Relaxed structures from a DFT study of interstitial B in SiC (P63mc); 4H polytype

They can include metastable forms, forms that only their symmetry keeps from distorting, and reference structures, such as a clean host or a free molecule. Many lattices were held, and may come from another functional. Learned potentials proposed many of the starting structures, and made any amorphous part.

A supercell with the defect (1 B, 48 C and 48 Si atoms, charge +3), relaxed in r2SCAN:
97
Lattice="9.2337 5.3311 0 -9.2337 5.3311 0 0 5.3311 10.0772" pbc="T T T"
Si -1.539 2.69 0.019
Si -3.081 5.336 0
Si 0.003 5.336 -0.001
Si 6.151 5.333 0.015
Si -4.635 7.988 0.014
Si -1.539 7.997 0.013
Si 1.557 7.988 0.015
Si 0.004 10.663 0.014
C -1.539 2.67 1.922
C 1.541 2.659 1.882
C -6.161 5.33 1.883
C -3.074 5.332 1.912
C -0.005 5.332 1.911
C 3.083 5.33 1.883
C 6.155 5.329 1.891
C -4.62 7.995 1.893
C -1.539 8.001 1.891
C 1.541 7.995 1.893
C 4.615 7.99 1.883
C 0 10.66 1.891
Si 0.014 1.769 2.507
Si -4.631 4.434 2.499
Si -1.538 4.445 2.493
Si 1.554 4.433 2.499
Si 4.616 4.441 2.516
Si -6.155 7.103 2.515
Si -3.08 7.122 2.508
Si 0.003 7.122 2.507
Si 3.078 7.103 2.515
Si 6.143 7.1 2.508
Si -1.539 9.777 2.52
Si 1.541 9.772 2.516
C 1.558 4.432 4.401
C -6.154 7.106 4.412
C -3.078 7.128 4.405
C 0.001 7.127 4.404
C 3.078 7.106 4.413
C 6.139 7.096 4.405
C -4.616 9.773 4.412
C -1.538 9.775 4.415
C 1.54 9.773 4.412
C 4.599 9.764 4.4
C 0.019 12.427 4.405
C -1.539 4.441 4.552
Si 3.092 5.334 5.029
Si -3.165 5.381 4.953
Si 0.087 5.38 4.953
Si 7.696 7.896 4.953
Si -7.683 7.99 5.031
Si -4.626 8.007 5.029
Si -1.539 8.009 5.033
Si 1.548 8.007 5.029
Si 4.606 7.991 5.031
Si -3.082 10.65 5.032
Si 0.005 10.649 5.032
Si 3.064 10.666 5.029
B -1.538 4.441 6.297
C -0.115 5.266 6.878
C -4.595 7.987 6.919
C -1.541 8.023 6.924
C 1.514 7.987 6.919
C 4.594 7.985 6.922
C 7.694 8.128 6.877
C -6.175 10.649 6.919
C 3.096 10.65 6.919
C 6.267 10.598 6.878
C -3.081 10.688 6.921
C 0.002 10.686 6.921
C 1.56 13.315 6.922
Si 1.548 6.227 7.561
Si -1.542 6.325 7.634
Si 6.064 8.837 7.631
Si -6.142 8.874 7.566
Si -3.077 8.908 7.568
Si -0.004 8.906 7.568
Si 3.06 8.875 7.565
Si -4.635 11.544 7.568
Si -1.54 11.542 7.564
Si 1.554 11.544 7.568
Si 4.604 11.559 7.561
Si 0.089 14.166 7.631
C 1.523 6.212 9.435
C 4.631 11.543 9.436
C -1.54 11.57 9.443
C -1.54 6.231 9.48
C -6.153 8.88 9.451
C -3.076 8.894 9.458
C -0.005 8.894 9.458
C 3.072 8.881 9.45
C 6.15 8.884 9.472
C -4.623 11.55 9.458
C 1.543 11.55 9.458
C 0.004 14.215 9.473
Si -4.613 7.998 10.072
Si 1.534 7.997 10.071
Si -6.16 10.654 10.074
Si 3.081 10.654 10.073

A supercell with the defect (1 B, 48 C and 48 Si atoms, charge +3), relaxed in HSE06:
97
Lattice="9.2337 5.3311 0 -9.2337 5.3311 0 0 5.3311 10.0772" pbc="T T T"
Si -1.539 2.691 0.02
Si -3.081 5.337 0
Si 0.002 5.337 0
Si 6.151 5.333 0.015
Si -4.636 7.988 0.014
Si -1.539 7.998 0.014
Si 1.557 7.988 0.014
Si 0.004 10.664 0.015
C -1.539 2.671 1.924
C 1.541 2.659 1.882
C -6.161 5.33 1.882
C -3.074 5.332 1.914
C -0.005 5.332 1.913
C 3.083 5.33 1.882
C 6.155 5.329 1.892
C -4.62 7.996 1.893
C -1.539 8.001 1.892
C 1.541 7.995 1.893
C 4.614 7.99 1.882
C 0 10.66 1.892
Si 0.015 1.769 2.508
Si -4.631 4.434 2.499
Si -1.538 4.446 2.498
Si 1.554 4.433 2.498
Si 4.616 4.441 2.516
Si -6.155 7.103 2.514
Si -3.08 7.122 2.508
Si 0.003 7.122 2.508
Si 3.078 7.103 2.515
Si 6.142 7.1 2.508
Si -1.539 9.777 2.52
Si 1.541 9.772 2.516
C 1.559 4.431 4.4
C -6.153 7.105 4.412
C -3.078 7.128 4.405
C 0.001 7.128 4.405
C 3.077 7.105 4.413
C 6.139 7.096 4.405
C -4.616 9.773 4.412
C -1.538 9.775 4.415
C 1.54 9.773 4.412
C 4.599 9.763 4.4
C 0.019 12.426 4.405
C -1.539 4.441 4.556
Si 3.092 5.333 5.028
Si -3.166 5.381 4.952
Si 0.088 5.38 4.952
Si 7.696 7.895 4.952
Si -7.683 7.99 5.031
Si -4.625 8.007 5.029
Si -1.539 8.009 5.033
Si 1.548 8.007 5.029
Si 4.605 7.99 5.031
Si -3.083 10.65 5.032
Si 0.006 10.649 5.031
Si 3.064 10.665 5.028
B -1.537 4.441 6.297
C -0.118 5.264 6.876
C -4.593 7.986 6.919
C -1.541 8.024 6.924
C 1.512 7.986 6.919
C 4.593 7.984 6.922
C 7.695 8.132 6.876
C -6.176 10.648 6.919
C 3.097 10.649 6.919
C 6.271 10.596 6.877
C -3.081 10.69 6.922
C 0.002 10.688 6.922
C 1.561 13.314 6.922
Si 1.544 6.224 7.56
Si -1.541 6.325 7.634
Si 6.063 8.837 7.631
Si -6.141 8.874 7.565
Si -3.077 8.909 7.568
Si -0.005 8.907 7.568
Si 3.059 8.874 7.565
Si -4.636 11.544 7.568
Si -1.54 11.546 7.563
Si 1.556 11.544 7.568
Si 4.608 11.557 7.559
Si 0.09 14.166 7.632
C 1.522 6.212 9.434
C 3.072 8.881 9.45
C 4.632 11.543 9.434
C -1.54 11.571 9.443
C -1.54 6.231 9.481
C -6.153 8.88 9.45
C -3.075 8.895 9.458
C -0.005 8.894 9.458
C 6.149 8.884 9.473
C -4.623 11.55 9.458
C 1.543 11.55 9.458
C 0.004 14.215 9.474
Si -4.612 7.997 10.071
Si 1.534 7.997 10.07
Si -6.16 10.655 10.072
Si 3.082 10.655 10.072

A supercell with the defect (1 B, 48 C and 48 Si atoms, charge +3), relaxed in PBEsol:
97
Lattice="9.2337 5.3311 0 -9.2337 5.3311 0 0 5.3311 10.0772" pbc="T T T"
Si -1.539 2.692 0.023
Si -3.08 5.337 0.002
Si 0.002 5.337 0.001
Si 6.151 5.333 0.016
Si -4.636 7.988 0.014
Si -1.539 7.997 0.015
Si 1.558 7.988 0.015
Si 0.004 10.664 0.016
C -1.539 2.671 1.926
C 1.541 2.658 1.881
C -6.162 5.33 1.881
C -3.074 5.332 1.915
C -0.005 5.332 1.914
C 3.083 5.33 1.882
C 6.155 5.328 1.893
C -4.62 7.996 1.893
C -1.539 8.001 1.893
C 1.542 7.996 1.894
C 4.614 7.99 1.882
C 0 10.659 1.892
Si 0.015 1.768 2.507
Si -4.632 4.433 2.497
Si -1.538 4.446 2.506
Si 1.555 4.433 2.497
Si 4.616 4.44 2.517
Si -6.155 7.103 2.514
Si -3.08 7.122 2.508
Si 0.003 7.122 2.507
Si 3.078 7.103 2.515
Si 6.142 7.1 2.508
Si -1.539 9.777 2.521
Si 1.541 9.771 2.516
C 1.561 4.429 4.398
C -6.152 7.105 4.411
C -3.077 7.131 4.404
C 0.001 7.131 4.403
C 3.076 7.105 4.412
C 6.136 7.095 4.404
C -4.615 9.773 4.411
C -1.538 9.777 4.415
C 1.54 9.773 4.411
C 4.596 9.761 4.398
C 0.022 12.425 4.404
C -1.539 4.441 4.554
Si 0.09 5.382 4.95
Si 3.092 5.334 5.029
Si -3.168 5.383 4.95
Si 7.696 7.893 4.95
Si -7.681 7.989 5.031
Si -4.625 8.008 5.029
Si -1.539 8.011 5.033
Si 1.548 8.007 5.029
Si 4.604 7.99 5.031
Si -3.083 10.65 5.032
Si 0.006 10.649 5.032
Si 3.064 10.666 5.029
B -1.537 4.441 6.297
C -0.117 5.264 6.876
C -4.592 7.986 6.918
C -1.541 8.027 6.923
C 1.51 7.985 6.919
C 4.59 7.983 6.92
C 7.695 8.131 6.876
C -6.177 10.647 6.918
C 3.098 10.648 6.918
C 6.27 10.596 6.877
C -3.081 10.692 6.922
C 0.002 10.689 6.922
C 1.563 13.313 6.92
Si 1.538 6.221 7.557
Si -1.542 6.328 7.637
Si 6.061 8.836 7.633
Si -6.139 8.872 7.565
Si -3.077 8.911 7.569
Si -0.005 8.91 7.569
Si 3.057 8.873 7.565
Si -4.638 11.543 7.568
Si 1.557 11.543 7.569
Si -1.54 11.553 7.561
Si 4.614 11.553 7.557
Si 0.093 14.165 7.634
C 1.522 6.211 9.433
C -6.153 8.88 9.45
C 3.072 8.88 9.449
C 4.632 11.543 9.434
C -1.54 11.571 9.444
C -1.54 6.232 9.485
C -3.075 8.895 9.459
C -0.005 8.895 9.459
C 6.149 8.884 9.476
C -4.623 11.55 9.459
C 1.542 11.55 9.459
C 0.004 14.215 9.476
Si -4.612 7.997 10.07
Si 1.533 7.996 10.069
Si -6.161 10.655 10.071
Si 3.082 10.655 10.071

A supercell with the defect (1 B, 48 C and 48 Si atoms, charge +3), relaxed in RPBE:
97
Lattice="9.2337 5.3311 0 -9.2337 5.3311 0 0 5.3311 10.0772" pbc="T T T"
Si -1.539 2.692 0.022
Si -3.08 5.336 0.001
Si 0.002 5.336 0.001
Si 6.151 5.333 0.016
Si -4.636 7.988 0.014
Si -1.539 7.997 0.015
Si 1.557 7.988 0.014
Si 0.004 10.664 0.015
C -1.539 2.67 1.926
C 1.541 2.659 1.881
C -6.162 5.33 1.882
C -3.074 5.332 1.914
C -0.005 5.332 1.913
C 3.083 5.33 1.882
C 6.155 5.328 1.893
C -4.62 7.996 1.893
C -1.539 8.001 1.893
C 1.542 7.996 1.894
C 4.614 7.99 1.882
C 0 10.659 1.892
Si 0.015 1.768 2.508
Si -4.632 4.433 2.498
Si -1.538 4.446 2.504
Si 1.554 4.433 2.498
Si 4.616 4.44 2.517
Si -6.155 7.103 2.514
Si -3.08 7.122 2.508
Si 0.003 7.122 2.507
Si 3.078 7.103 2.515
Si 6.142 7.1 2.508
Si -1.539 9.777 2.521
Si 1.541 9.771 2.517
C 1.561 4.429 4.399
C -6.152 7.105 4.411
C -3.077 7.131 4.404
C 0 7.13 4.404
C 3.076 7.105 4.411
C 6.136 7.095 4.404
C -4.616 9.773 4.411
C -1.538 9.777 4.415
C 1.54 9.773 4.411
C 4.597 9.761 4.398
C 0.022 12.425 4.404
C -1.539 4.441 4.549
Si 0.09 5.382 4.95
Si 3.092 5.334 5.029
Si -3.168 5.382 4.95
Si 7.696 7.894 4.95
Si -7.681 7.989 5.031
Si -4.625 8.007 5.029
Si -1.539 8.011 5.033
Si 1.548 8.007 5.029
Si 4.604 7.99 5.031
Si 0.006 10.649 5.032
Si -3.083 10.65 5.032
Si 3.064 10.665 5.029
B -1.537 4.441 6.297
C -0.114 5.267 6.878
C -4.592 7.986 6.919
C -1.541 8.026 6.923
C 1.511 7.986 6.919
C 4.591 7.983 6.92
C 7.695 8.127 6.877
C -6.177 10.647 6.918
C 3.098 10.648 6.918
C 6.267 10.598 6.878
C -3.081 10.691 6.922
C 0.002 10.689 6.922
C 1.563 13.313 6.92
Si 1.54 6.222 7.558
Si -1.542 6.328 7.636
Si 6.061 8.836 7.633
Si -6.139 8.873 7.565
Si -3.077 8.91 7.569
Si -0.005 8.909 7.569
Si 3.057 8.873 7.565
Si -4.638 11.543 7.568
Si 1.557 11.543 7.569
Si -1.54 11.551 7.562
Si 4.612 11.554 7.558
Si 0.093 14.165 7.634
C 1.522 6.211 9.434
C -6.153 8.88 9.45
C 3.072 8.88 9.449
C 4.632 11.543 9.434
C -1.54 11.571 9.444
C -1.54 6.231 9.484
C -3.075 8.894 9.459
C -0.005 8.894 9.459
C 6.15 8.884 9.476
C -4.623 11.55 9.458
C 1.542 11.55 9.459
C 0.004 14.215 9.476
Si -4.612 7.997 10.07
Si 1.534 7.996 10.069
Si -6.161 10.655 10.071
Si 3.082 10.655 10.071
